Relaxed structures from a DFT study of As substituting for Si at the coincidence interface of C54 TiSi2(001) with bcc Ta(110)

They can include metastable forms and reference structures, such as a clean host or a free molecule. Learned potentials proposed many of the starting structures, and made any amorphous part.

A periodic cell (AsSi71Ta60Ti36), relaxed in r2SCAN with the first 33 atoms held:
168
Lattice="7.1153 4.1324 0 -7.2 12.3972 0 -0.6965 -0.1469 22.2986" pbc="T T T"
Ta 2.035 4.507 18.835
Ta 0.564 1.54 19.219
Ta -2.115 6.433 19.221
Ta 0.659 7.025 19.24
Ta 3.507 7.469 19.218
Ta -0.79 9.544 19.167
Ta -2.353 11.867 19.162
Ta -3.794 14.383 19.241
Ta -1.022 14.981 19.207
Ta -0.773 4.052 19.287
Ta 4.842 4.965 19.277
Ta -3.633 8.828 19.296
Ta 0.491 12.584 19.294
Ta 2.095 10.055 19.424
Ta -5.242 11.346 19.424
Si 4.44 3.232 21.324
Si -0.367 5.791 21.334
Si -2.848 10.268 21.32
Si -0.292 11.151 21.319
Si 2.057 1.671 21.457
Si -0.278 2.968 21.527
Ti 2.036 4.512 21.451
Si 4.355 6.055 21.519
Si -3.042 7.256 21.472
Si 2.013 7.353 21.452
Si -0.079 14.169 21.454
Ti -0.282 0.277 21.595
Ti -2.762 4.611 21.595
Ti -0.439 8.493 21.567
Ti -2.695 12.928 21.564
Ti -5.122 8.642 21.68
Si 1.973 9.988 21.915
Si -5.097 11.433 21.916
Si 3.977 3.991 1.297
Si 1.484 5.319 1.289
Ti -0.862 6.705 1.329
Ti -0.875 15.012 1.309
Ti 1.572 2.568 1.392
Si -0.777 3.961 1.379
Si 6.236 5.361 1.365
Ti 3.885 6.745 1.389
Si 1.531 8.113 1.371
Si -0.931 9.447 1.365
Si -0.803 12.271 1.353
Si -3.272 13.602 1.379
Si -3.208 8.122 1.486
Si 3.904 9.459 1.515
Ti -3.162 10.839 1.532
Ti 1.425 10.876 1.517
Si -5.635 12.263 1.518
Si 1.463 13.594 1.468
Ti -0.839 2.589 3.54
Ti 3.923 2.611 3.511
Si 1.581 3.999 3.489
Si 6.33 3.988 3.492
Si -0.897 5.326 3.522
Si 3.859 5.316 3.483
Ti 1.518 6.703 3.481
Si -0.833 8.124 3.512
Ti -0.858 10.867 3.529
Si -0.902 13.615 3.481
Si 1.518 1.228 3.586
Ti -3.214 6.715 3.607
Si 3.926 8.105 3.577
Si 1.486 9.427 3.564
Si -3.249 9.451 3.64
Ti -5.602 10.855 3.598
Si -3.213 12.278 3.582
Si 1.562 12.259 3.59
Ti 0.341 4.617 5.627
Ti 5.082 4.668 5.619
Si 2.728 6.046 5.619
Si 0.312 7.421 5.601
Si -6.87 11.585 5.644
Ti 0.31 12.935 5.646
Si -2.054 14.264 5.613
Si 0.378 1.926 5.711
Si -2.078 3.289 5.689
Si 2.676 3.255 5.655
Si -4.441 7.412 5.689
Ti 2.703 8.784 5.711
Si -4.381 10.194 5.724
Si 0.373 10.206 5.66
Si -2.089 11.521 5.707
Ti -4.453 12.917 5.696
Si -1.977 6.027 5.78
Ti -2.019 8.766 5.764
Si 0.268 6.055 7.6
Si 5.112 3.222 7.651
Si 5.014 6.071 7.725
Si 0.285 14.361 7.683
Si 2.756 1.913 7.827
Ti 2.56 4.683 7.789
Si 2.558 7.314 7.826
Ti -4.252 8.775 7.81
Ti 0.384 8.852 7.777
Si 2.759 10.245 7.802
Si 0.339 11.568 7.799
Ti 0.352 0.518 7.872
Si 0.208 3.264 7.883
Si -1.896 10.227 7.894
Si -4.44 11.541 7.864
Ti -2.053 12.943 7.857
Ti -2.134 4.63 8.004
Si -1.947 7.318 8.03
Si 3.901 3.767 9.584
Si -5.672 9.551 9.601
Ti 0.581 6.995 9.838
Si 2.688 8.753 9.816
Ti 1.438 2.285 9.945
Ti 3.837 6.503 9.947
Ti 1.579 11.036 9.948
Ti -0.903 14.98 9.856
Ti -3.104 11.064 9.957
As 6.098 5.187 10.085
Si -5.597 11.992 10.145
Si -0.649 12.354 10.079
Si -3.242 13.729 10.139
Si -0.82 4.011 10.239
Si -0.629 9.449 10.187
Si -1.991 6.304 10.329
Si -3.522 8.592 10.391
Si 1.845 4.755 10.46
Ta 4.117 3.514 12.108
Ta -5.858 9.823 12.108
Ta -2.941 4.816 12.183
Ta 1.317 8.583 12.153
Ta -1.477 2.422 12.276
Ta -0.118 5.538 12.283
Ta -1.463 7.937 12.262
Ta -0.178 10.984 12.272
Ta -7.26 12.321 12.303
Ta -4.452 12.884 12.278
Ta -1.639 13.425 12.291
Ta 2.726 6.107 12.444
Ta -4.345 7.282 12.412
Ta 1.314 3.091 12.473
Ta -3.015 10.299 12.469
Ta 0.6 1.416 14.635
Ta -0.804 3.971 14.61
Ta 2.063 4.516 14.621
Ta 4.887 5.047 14.56
Ta -2.226 6.423 14.603
Ta 0.616 7.04 14.581
Ta 3.506 7.6 14.611
Ta -0.84 9.471 14.623
Ta 1.983 10.008 14.636
Ta -5.177 11.339 14.601
Ta -2.312 11.946 14.642
Ta 0.555 12.485 14.601
Ta -3.736 14.404 14.57
Ta -0.908 14.951 14.597
Ta -3.725 8.889 14.663
Ta -1.51 2.432 16.921
Ta 1.298 2.925 16.861
Ta 4.183 3.518 16.868
Ta -2.925 4.935 16.909
Ta -0.107 5.501 16.885
Ta 2.799 6.087 16.851
Ta -1.519 7.948 16.901
Ta 1.331 8.564 16.924
Ta -3.031 10.407 16.918
Ta -0.131 11.006 16.917
Ta -7.311 12.33 16.895
Ta -4.475 12.844 16.925
Ta -1.619 13.455 16.883
Ta -4.409 7.392 16.969
Ta -5.86 9.87 16.958

A periodic cell (AsSi71Ta60Ti36), relaxed in r2SCAN with the first 33 atoms held:
168
Lattice="7.1153 4.1324 0 -7.2 12.3972 0 -0.6965 -0.1469 22.2986" pbc="T T T"
Ta 2.035 4.507 18.835
Ta 0.564 1.54 19.219
Ta -2.115 6.433 19.221
Ta 0.659 7.025 19.24
Ta 3.507 7.469 19.218
Ta -0.79 9.544 19.167
Ta -2.353 11.867 19.162
Ta -3.794 14.383 19.241
Ta -1.022 14.981 19.207
Ta -0.773 4.052 19.287
Ta 4.842 4.965 19.277
Ta -3.633 8.828 19.296
Ta 0.491 12.584 19.294
Ta 2.095 10.055 19.424
Ta -5.242 11.346 19.424
Si 4.44 3.232 21.324
Si -0.367 5.791 21.334
Si -2.848 10.268 21.32
Si -0.292 11.151 21.319
Si 2.057 1.671 21.457
Si -0.278 2.968 21.527
Ti 2.036 4.512 21.451
Si 4.355 6.055 21.519
Si -3.042 7.256 21.472
Si 2.013 7.353 21.452
Si -0.079 14.169 21.454
Ti -0.282 0.277 21.595
Ti -2.762 4.611 21.595
Ti -0.439 8.493 21.567
Ti -2.695 12.928 21.564
Ti -5.122 8.642 21.68
Si 1.973 9.988 21.915
Si -5.097 11.433 21.916
Si 3.976 3.998 1.3
Si 1.483 5.324 1.293
Ti -0.863 6.707 1.332
Ti -0.875 15.018 1.311
Ti 1.572 2.576 1.393
Si -0.776 3.965 1.383
Si 6.235 5.367 1.366
Ti 3.886 6.749 1.391
Si 1.531 8.114 1.372
Si -0.931 9.448 1.366
Si -0.804 12.275 1.353
Si -3.272 13.608 1.378
Si -3.208 8.124 1.486
Si 3.901 9.458 1.519
Ti -3.161 10.842 1.529
Ti 1.425 10.879 1.518
Si -5.636 12.27 1.517
Si 1.463 13.598 1.468
Ti -0.85 2.595 3.547
Ti 3.914 2.616 3.513
Si 1.572 4.008 3.498
Si 6.32 3.994 3.497
Si -0.901 5.328 3.531
Si 3.849 5.321 3.491
Ti 1.515 6.709 3.488
Si -0.835 8.126 3.514
Ti -0.863 10.871 3.527
Si -0.907 13.621 3.483
Si 1.507 1.238 3.581
Ti -3.22 6.72 3.608
Si 3.93 8.107 3.59
Si 1.486 9.429 3.563
Si -3.257 9.458 3.638
Ti -5.608 10.86 3.594
Si -3.218 12.283 3.575
Si 1.553 12.265 3.592
Ti 5.08 4.684 5.628
Si 2.728 6.062 5.636
Si 0.306 7.419 5.611
Si -6.873 11.601 5.634
Si -2.058 14.281 5.611
Si 0.374 1.94 5.709
Si -2.088 3.273 5.722
Si 2.673 3.273 5.66
Ti 0.335 4.636 5.65
Si -4.448 7.419 5.691
Ti 2.698 8.793 5.716
Si -4.387 10.207 5.723
Si 0.364 10.203 5.652
Si -2.094 11.529 5.7
Ti -4.456 12.939 5.681
Ti 0.305 12.946 5.653
Si -1.981 6.031 5.778
Ti -2.027 8.771 5.758
Si 0.277 6.088 7.636
Si 5.121 3.236 7.659
Si 0.264 14.377 7.685
Si 2.75 1.925 7.825
Ti 2.553 4.69 7.802
Si 5.065 6.025 7.81
Si 2.579 7.341 7.84
Ti -4.267 8.783 7.819
Ti 0.365 8.857 7.772
Si 2.747 10.256 7.812
Si 0.284 11.541 7.777
Si -4.461 11.598 7.83
Ti -2.068 12.951 7.845
Ti 0.345 0.523 7.856
Si 0.206 3.269 7.897
Si -1.931 10.229 7.887
Ti -2.147 4.638 8.005
Si -1.999 7.323 8.026
Si 3.972 3.849 9.588
As -5.641 9.512 9.686
Si 2.772 8.826 9.835
Ti 1.453 2.345 9.937
Ti 0.706 7.047 9.858
Ti -3.229 11.016 9.935
Ti 1.527 11.029 9.94
Ti -0.904 14.96 9.87
Ti 3.83 6.537 9.973
Si -0.795 12.254 10.039
Si 6.088 5.198 10.083
Si -5.681 12.13 10.101
Si -3.247 13.732 10.124
Si -0.881 3.831 10.206
Si -0.652 9.427 10.203
Si -1.826 6.19 10.282
Si -3.292 8.407 10.293
Si 1.888 4.777 10.464
Ta 4.162 3.529 12.086
Ta -2.902 4.81 12.201
Ta -0.089 5.481 12.247
Ta -1.421 7.873 12.249
Ta 1.358 8.584 12.155
Ta -5.83 9.852 12.174
Ta -1.466 2.396 12.297
Ta -0.158 10.977 12.271
Ta -7.257 12.32 12.288
Ta -4.43 12.853 12.261
Ta -1.619 13.414 12.279
Ta -4.336 7.296 12.375
Ta -2.97 10.252 12.416
Ta 1.35 3.061 12.479
Ta 2.745 6.101 12.473
Ta 0.611 1.403 14.642
Ta -0.786 3.956 14.613
Ta 2.07 4.498 14.621
Ta 4.897 5.031 14.573
Ta -2.212 6.412 14.596
Ta 0.627 7.027 14.576
Ta 3.52 7.596 14.623
Ta -3.714 8.888 14.642
Ta -0.824 9.462 14.617
Ta 2.001 10.009 14.62
Ta -5.158 11.337 14.609
Ta -2.3 11.93 14.619
Ta 0.568 12.48 14.602
Ta -3.72 14.388 14.562
Ta -0.894 14.943 14.6
Ta -1.505 2.428 16.925
Ta 1.306 2.92 16.862
Ta 4.189 3.507 16.869
Ta -2.918 4.935 16.91
Ta -0.1 5.497 16.884
Ta 2.803 6.081 16.854
Ta -1.511 7.944 16.892
Ta 1.338 8.563 16.92
Ta -3.02 10.399 16.909
Ta -0.124 11.001 16.914
Ta -7.308 12.325 16.899
Ta -4.467 12.838 16.925
Ta -1.617 13.447 16.878
Ta -4.402 7.391 16.96
Ta -5.855 9.866 16.958

A slab (AsSi71Ta60Ti36), relaxed in r2SCAN with the first 33 atoms held:
168
Lattice="7.1153 4.1324 0 -7.2 12.3972 0 0 0 33.49" pbc="T T F"
Ta 2.035 4.507 12.971
Ta -0.79 9.544 13.303
Ta -2.353 11.867 13.297
Ta -1.022 14.981 13.343
Ta 0.564 1.54 13.354
Ta 3.406 1.986 13.377
Ta -0.773 4.052 13.422
Ta 4.842 4.965 13.412
Ta -2.115 6.433 13.356
Ta 0.659 7.025 13.376
Ta 3.507 7.469 13.354
Ta -3.633 8.828 13.431
Ta 0.491 12.584 13.43
Ta 2.095 10.055 13.56
Ta -5.242 11.346 13.56
Si 4.44 3.232 15.46
Si -0.367 5.791 15.47
Si -2.848 10.268 15.456
Si -0.292 11.151 15.455
Si 2.057 1.671 15.593
Ti 2.036 4.512 15.587
Si -3.042 7.256 15.608
Si 2.013 7.353 15.588
Si -0.079 14.169 15.589
Si -0.278 2.968 15.663
Ti 6.833 4.409 15.73
Si 4.355 6.055 15.655
Ti -0.439 8.493 15.702
Ti 4.353 8.743 15.731
Ti -2.695 12.928 15.699
Ti 1.993 12.774 15.815
Si 1.973 9.988 16.05
Si -5.097 11.433 16.051
As -0.831 9.472 4.766
Ta 1.319 2.971 6.515
Ta 4.166 3.528 6.517
Ta -0.058 5.438 6.516
Ta 2.778 6.034 6.486
Ta 5.603 6.56 6.524
Ta -1.598 7.831 6.522
Ta 1.319 8.514 6.455
Ta 4.177 9.05 6.495
Ta -2.991 10.432 6.473
Ta -0.096 11.112 6.537
Ta -4.473 12.89 6.505
Ta -1.619 13.5 6.532
Ta 1.262 14.039 6.519
Ta -0.188 16.468 6.52
Ta 2.709 11.54 6.562
Ta 0.61 1.458 8.733
Ta -0.818 3.952 8.719
Ta 2.034 4.509 8.687
Ta 4.88 5.05 8.721
Ta 0.61 7.002 8.694
Ta 3.454 7.551 8.708
Ta -0.83 9.474 8.734
Ta -2.302 11.939 8.724
Ta -3.74 14.399 8.718
Ta -2.252 6.413 8.771
Ta -3.689 8.923 8.757
Ta 2.02 10.028 8.756
Ta -5.148 11.381 8.752
Ta 0.581 12.527 8.794
Ta -0.895 14.976 8.754
Ta 1.282 2.923 10.998
Ta 4.162 3.521 11.016
Ta -0.104 5.494 11.011
Ta 2.784 6.094 10.991
Ta -1.529 7.949 11.04
Ta -1.597 13.459 11.029
Ta 6.997 4.081 11.051
Ta 5.593 6.574 11.055
Ta 1.322 8.56 11.063
Ta 4.171 9.059 11.052
Ta -2.998 10.41 11.055
Ta -0.122 10.994 11.06
Ta 2.709 11.529 11.101
Ta -4.464 12.845 11.064
Ta 1.284 14.024 11.111
Si 3.289 3.854 17.738
Si 0.79 5.182 17.745
Ti 0.883 2.436 17.829
Si -1.464 3.818 17.817
Si 5.544 5.216 17.808
Ti -1.56 6.551 17.761
Ti 3.197 6.599 17.83
Si 0.842 7.952 17.822
Si -1.628 9.28 17.805
Si -1.505 12.125 17.795
Si -3.966 13.464 17.816
Ti -1.566 14.868 17.751
Si -3.903 7.966 17.906
Si -6.331 12.129 17.945
Si 0.769 13.447 17.898
Si 3.198 9.299 17.954
Ti -3.856 10.694 17.951
Ti 0.725 10.717 17.958
Si 5.654 3.848 19.94
Si 3.172 5.175 19.944
Si -1.502 7.947 19.946
Si -1.61 13.467 19.93
Si 0.834 1.089 20.008
Ti 3.231 2.476 19.954
Si 0.898 3.861 19.955
Si -1.589 5.173 19.955
Ti 0.833 6.556 19.976
Ti 5.59 6.581 19.983
Si 3.239 7.952 20.028
Si -3.965 9.307 20.031
Si 0.784 9.271 20.02
Ti -1.559 10.701 19.963
Ti 3.188 10.704 20.028
Si -3.911 12.138 19.996
Si 0.832 12.116 20.029
Ti 0.809 14.848 20.011
Si -0.287 1.798 22.117
Si 2.007 3.153 22.134
Ti -0.343 4.514 22.098
Ti 4.427 4.527 22.074
Si -2.678 5.89 22.146
Si 2.066 5.878 22.138
Si -0.39 7.237 22.149
Si 4.369 7.258 22.138
Ti -2.735 8.611 22.105
Si -5.1 10.017 22.113
Si -0.352 10.014 22.145
Si -2.783 11.351 22.102
Si 1.934 11.384 22.113
Ti -5.126 12.799 22.11
Ti -0.409 12.774 22.113
Si -2.734 14.194 22.054
Si -0.426 15.536 22.099
Ti 2 8.63 22.157
Si 4.428 3.123 24.191
Ti 6.875 4.51 24.243
Si -0.284 5.848 24.228
Si 4.459 5.876 24.225
Si -2.969 7.247 24.214
Si -2.677 10.015 24.231
Si -5.059 11.369 24.218
Ti -2.719 12.818 24.169
Ti 1.983 12.779 24.247
Si -0.291 14.178 24.213
Si 2.151 1.765 24.285
Si -0.325 3.151 24.268
Si 1.975 7.22 24.286
Ti -0.332 8.629 24.34
Si 2.002 10.126 24.269
Si -0.452 11.391 24.288
Ti 2.025 4.532 24.393
Ti 4.309 8.62 24.357
Si -1.818 6.441 26.026
Si 5.591 5.176 26.311
Si 2.154 8.768 26.268
Ti -3.797 10.681 26.329
Si -6.052 12.008 26.344
Ti -1.468 14.897 26.306
Ti 0.852 2.347 26.401
Si -1.408 3.641 26.372
Si 3.499 3.702 26.411
Ti 3.328 6.476 26.393
Ti 0.605 6.726 26.395
Ti 0.713 10.84 26.413
Si -1.577 12.2 26.419
Si -3.809 13.469 26.386
Si 0.752 13.584 26.413
Si -4.359 8.188 26.742
Si 1.617 4.644 27.243

A slab (AsSi71Ta60Ti36), relaxed in r2SCAN with the first 33 atoms held:
168
Lattice="7.1153 4.1324 0 -7.2 12.3972 0 0 0 33.49" pbc="T T F"
Ta 2.035 4.507 12.971
Ta -0.79 9.544 13.303
Ta -2.353 11.867 13.297
Ta -1.022 14.981 13.343
Ta 0.564 1.54 13.354
Ta 3.406 1.986 13.377
Ta -0.773 4.052 13.422
Ta 4.842 4.965 13.412
Ta -2.115 6.433 13.356
Ta 0.659 7.025 13.376
Ta 3.507 7.469 13.354
Ta -3.633 8.828 13.431
Ta 0.491 12.584 13.43
Ta 2.095 10.055 13.56
Ta -5.242 11.346 13.56
Si 4.44 3.232 15.46
Si -0.367 5.791 15.47
Si -2.848 10.268 15.456
Si -0.292 11.151 15.455
Si 2.057 1.671 15.593
Ti 2.036 4.512 15.587
Si -3.042 7.256 15.608
Si 2.013 7.353 15.588
Si -0.079 14.169 15.589
Si -0.278 2.968 15.663
Ti 6.833 4.409 15.73
Si 4.355 6.055 15.655
Ti -0.439 8.493 15.702
Ti 4.353 8.743 15.731
Ti -2.695 12.928 15.699
Ti 1.993 12.774 15.815
Si 1.973 9.988 16.05
Si -5.097 11.433 16.051
Ta 1.314 2.972 6.508
Ta 4.163 3.527 6.511
Ta -0.099 5.486 6.513
Ta 2.75 6.041 6.508
Ta 5.59 6.573 6.518
Ta -1.557 7.955 6.532
Ta 1.312 8.522 6.531
Ta 4.16 9.088 6.517
Ta -2.995 10.424 6.543
Ta -0.142 10.983 6.543
Ta 2.704 11.539 6.54
Ta -4.448 12.886 6.529
Ta -1.579 13.453 6.53
Ta 1.275 14.002 6.538
Ta -0.18 16.454 6.515
Ta 0.605 1.456 8.72
Ta -0.817 3.963 8.709
Ta 2.033 4.506 8.686
Ta 4.882 5.051 8.708
Ta -2.239 6.445 8.747
Ta 0.606 7.007 8.72
Ta 3.459 7.557 8.721
Ta -0.834 9.474 8.749
Ta -2.303 11.934 8.747
Ta -3.742 14.402 8.717
Ta -0.898 14.964 8.743
Ta -3.698 8.911 8.771
Ta 2.022 10.036 8.766
Ta -5.159 11.373 8.764
Ta 0.561 12.497 8.77
Ta 1.278 2.923 10.995
Ta 4.162 3.522 11.012
Ta 6.998 4.079 11.043
Ta -0.098 5.489 11.017
Ta 2.787 6.09 10.993
Ta 5.591 6.574 11.049
Ta -1.533 7.944 11.043
Ta 4.183 9.068 11.049
Ta -1.604 13.462 11.036
Ta 1.333 8.558 11.071
Ta -3.012 10.414 11.061
Ta -0.126 10.993 11.063
Ta 2.705 11.528 11.111
Ta -4.469 12.851 11.068
Ta 1.273 14.013 11.108
Si 3.284 3.848 17.738
Si 0.792 5.179 17.738
Ti -1.573 14.865 17.748
Ti 0.879 2.43 17.832
Si -1.468 3.82 17.813
Si 5.544 5.212 17.804
Ti -1.555 6.555 17.761
Ti 3.196 6.599 17.829
Si 0.838 7.961 17.813
Si -1.628 9.289 17.809
Si -1.504 12.127 17.798
Si -3.971 13.457 17.816
Si -3.897 7.975 17.909
Si -6.334 12.117 17.949
Si 0.765 13.449 17.899
Si 3.205 9.309 17.952
Ti -3.858 10.692 17.959
Ti 0.726 10.728 17.952
Si 5.644 3.844 19.935
Si 0.886 3.864 19.948
Si 3.173 5.166 19.937
Si -1.503 7.956 19.945
Si -1.62 13.469 19.93
Si 0.835 1.081 20.007
Ti 3.227 2.468 19.953
Si -1.582 5.174 19.952
Ti 0.84 6.561 19.952
Ti 5.585 6.581 19.97
Si 3.244 7.958 20.015
Si 0.791 9.281 20.003
Ti -1.563 10.712 19.973
Ti 3.193 10.71 20.03
Si -3.911 12.136 20.014
Si 0.843 12.113 20.028
Ti 0.815 14.836 20.028
Si -3.966 9.305 20.056
Si -0.308 1.782 22.091
Si 1.996 3.147 22.102
Ti -0.342 4.523 22.11
Ti 4.408 4.508 22.078
Si -2.667 5.907 22.139
Si 2.077 5.907 22.11
Si -0.379 7.244 22.113
Si 4.366 7.24 22.132
Ti -2.709 8.631 22.135
Ti 2.014 8.643 22.134
Si -0.336 10.04 22.1
Si -2.8 11.375 22.124
Si 1.969 11.434 22.13
Ti -5.163 12.768 22.127
Ti -0.401 12.787 22.092
Si -2.752 14.16 22.086
Si -0.457 15.506 22.076
Si -5.075 10.03 22.177
Si 2.043 1.782 24.245
Si -0.35 3.111 24.236
Si 4.333 3.113 24.205
Ti 6.788 4.475 24.186
Si -0.254 5.926 24.236
Si 4.461 5.864 24.244
Si -2.876 7.223 24.234
Ti -0.254 8.7 24.248
Si 2.087 10.108 24.226
Si -0.37 11.429 24.218
Si -0.366 14.171 24.211
Ti 2.013 4.542 24.317
Si 1.998 7.233 24.284
Ti 4.365 8.606 24.326
Si -2.676 9.98 24.314
Si -5.195 11.395 24.319
Ti -2.779 12.779 24.268
Ti 2.026 12.787 24.346
Si -1.789 6.158 26.062
Si 2.435 8.785 26.242
Si -1.492 3.494 26.345
Ti 0.826 10.733 26.338
Si -1.455 12.013 26.329
Ti -1.692 14.753 26.311
Ti 0.781 2.346 26.405
Si 3.231 3.664 26.433
Si 5.604 5.01 26.363
Ti 3.27 6.375 26.408
Ti 0.455 7.184 26.405
Ti -3.874 10.723 26.391
Si -6.455 12.069 26.43
Si -4.138 13.473 26.357
Si 0.574 13.576 26.421
Si -1.507 9.502 26.456
Si 1.243 4.779 26.966
As -4.567 8.353 27.046

A slab (AsSi71Ta60Ti36), relaxed in r2SCAN with the first 33 atoms held:
168
Lattice="7.1153 4.1324 0 -7.2 12.3972 0 0 0 33.49" pbc="T T F"
Ta 2.035 4.507 12.971
Ta -0.79 9.544 13.303
Ta -2.353 11.867 13.297
Ta -1.022 14.981 13.343
Ta 0.564 1.54 13.354
Ta 3.406 1.986 13.377
Ta -0.773 4.052 13.422
Ta 4.842 4.965 13.412
Ta -2.115 6.433 13.356
Ta 0.659 7.025 13.376
Ta 3.507 7.469 13.354
Ta -3.633 8.828 13.431
Ta 0.491 12.584 13.43
Ta 2.095 10.055 13.56
Ta -5.242 11.346 13.56
Si 4.44 3.232 15.46
Si -0.367 5.791 15.47
Si -2.848 10.268 15.456
Si -0.292 11.151 15.455
Si 2.057 1.671 15.593
Ti 2.036 4.512 15.587
Si -3.042 7.256 15.608
Si 2.013 7.353 15.588
Si -0.079 14.169 15.589
Si -0.278 2.968 15.663
Ti 6.833 4.409 15.73
Si 4.355 6.055 15.655
Ti -0.439 8.493 15.702
Ti 4.353 8.743 15.731
Ti -2.695 12.928 15.699
Ti 1.993 12.774 15.815
Si 1.973 9.988 16.05
Si -5.097 11.433 16.051
Ta 1.314 2.972 6.507
Ta 4.163 3.527 6.511
Ta -0.099 5.486 6.513
Ta 2.75 6.041 6.508
Ta 5.59 6.573 6.518
Ta -1.557 7.955 6.532
Ta 1.311 8.522 6.531
Ta 4.16 9.089 6.517
Ta -2.995 10.424 6.543
Ta -0.142 10.983 6.543
Ta 2.704 11.539 6.54
Ta -4.448 12.887 6.529
Ta -1.579 13.453 6.53
Ta 1.275 14.002 6.538
Ta -0.18 16.454 6.515
Ta 0.605 1.456 8.72
Ta -0.818 3.963 8.709
Ta 2.032 4.506 8.686
Ta 4.882 5.051 8.708
Ta -2.239 6.445 8.746
Ta 0.606 7.007 8.72
Ta 3.459 7.557 8.721
Ta -0.834 9.474 8.749
Ta -2.303 11.934 8.747
Ta -3.742 14.402 8.717
Ta -0.898 14.964 8.742
Ta -3.698 8.911 8.771
Ta 2.022 10.036 8.766
Ta -5.159 11.373 8.764
Ta 0.561 12.497 8.77
Ta 1.278 2.922 10.995
Ta 4.162 3.523 11.012
Ta 6.998 4.079 11.043
Ta -0.098 5.489 11.017
Ta 2.787 6.09 10.993
Ta 5.591 6.574 11.049
Ta -1.533 7.944 11.043
Ta 4.182 9.068 11.049
Ta -1.605 13.463 11.036
Ta 1.332 8.558 11.07
Ta -3.012 10.414 11.061
Ta -0.126 10.993 11.062
Ta 2.705 11.528 11.111
Ta -4.469 12.851 11.068
Ta 1.272 14.013 11.108
Si 3.284 3.85 17.741
Si 0.791 5.178 17.741
Ti 0.878 2.433 17.832
Si -1.466 3.818 17.814
Si 5.542 5.213 17.806
Ti -1.558 6.554 17.765
Ti 3.195 6.597 17.83
Si 0.837 7.957 17.813
Si -1.629 9.287 17.807
Si -1.502 12.13 17.795
Si -3.97 13.465 17.814
Ti -1.571 14.868 17.75
Si -3.899 7.974 17.908
Si 3.204 9.304 17.95
Ti 0.726 10.726 17.949
Si -6.335 12.121 17.947
Si 0.767 13.451 17.896
Ti -3.856 10.694 17.959
Si 5.644 3.846 19.942
Si 3.172 5.167 19.943
Si -1.502 7.957 19.949
Si -1.622 13.472 19.929
Si 0.829 1.083 20.007
Ti 3.228 2.468 19.958
Si 0.886 3.863 19.955
Si -1.581 5.171 19.959
Ti 0.839 6.56 19.957
Ti 5.585 6.579 19.973
Si 3.246 7.955 20.016
Si 0.794 9.277 19.996
Ti -1.56 10.713 19.965
Ti 3.197 10.707 20.024
Si -3.918 12.138 20.007
Si 0.844 12.114 20.021
Ti 0.809 14.839 20.02
Si -3.96 9.306 20.055
Si -0.309 1.778 22.099
Si 1.996 3.147 22.109
Ti -0.342 4.522 22.12
Ti 4.408 4.505 22.088
Si -2.667 5.903 22.142
Si 2.076 5.907 22.118
Si -0.382 7.237 22.121
Si 4.364 7.239 22.134
Ti -2.709 8.624 22.145
Ti 2.009 8.635 22.129
Si -5.079 10.048 22.145
Si -0.338 10.027 22.087
Si -2.79 11.396 22.113
Si 1.973 11.42 22.108
Ti -5.161 12.778 22.122
Ti -0.395 12.792 22.086
Si -2.744 14.165 22.093
Si -0.454 15.504 22.086
Si 2.051 1.783 24.246
Si -0.356 3.11 24.245
Si 4.348 3.11 24.227
Ti 6.797 4.471 24.205
Si 2.07 10.1 24.215
Si -0.351 11.416 24.192
Si -0.34 14.157 24.234
Ti 2.01 4.537 24.324
Si -0.264 5.934 24.252
Si 4.455 5.863 24.252
Si -2.903 7.22 24.269
Si 1.977 7.242 24.294
Ti 4.357 8.609 24.324
Ti -0.284 8.703 24.254
Si -2.689 10.037 24.252
Si -5.173 11.392 24.298
Ti -2.769 12.777 24.276
Ti 2.034 12.798 24.271
Si -1.806 6.128 26.093
Si 2.459 8.823 26.248
Si -1.392 12.034 26.281
Ti -1.639 14.758 26.331
Ti 0.781 2.353 26.407
Si -1.499 3.511 26.352
Si 5.595 5.017 26.363
Ti 3.257 6.389 26.408
Ti 0.437 7.224 26.427
Ti -3.833 10.689 26.358
Ti 0.817 10.728 26.364
Si -6.367 12.043 26.424
Si -4.147 13.469 26.363
Si 0.742 13.54 26.437
Si 3.247 3.675 26.452
As -1.402 9.386 26.646
Si -4.358 8.184 26.727
Si 1.244 4.788 26.966
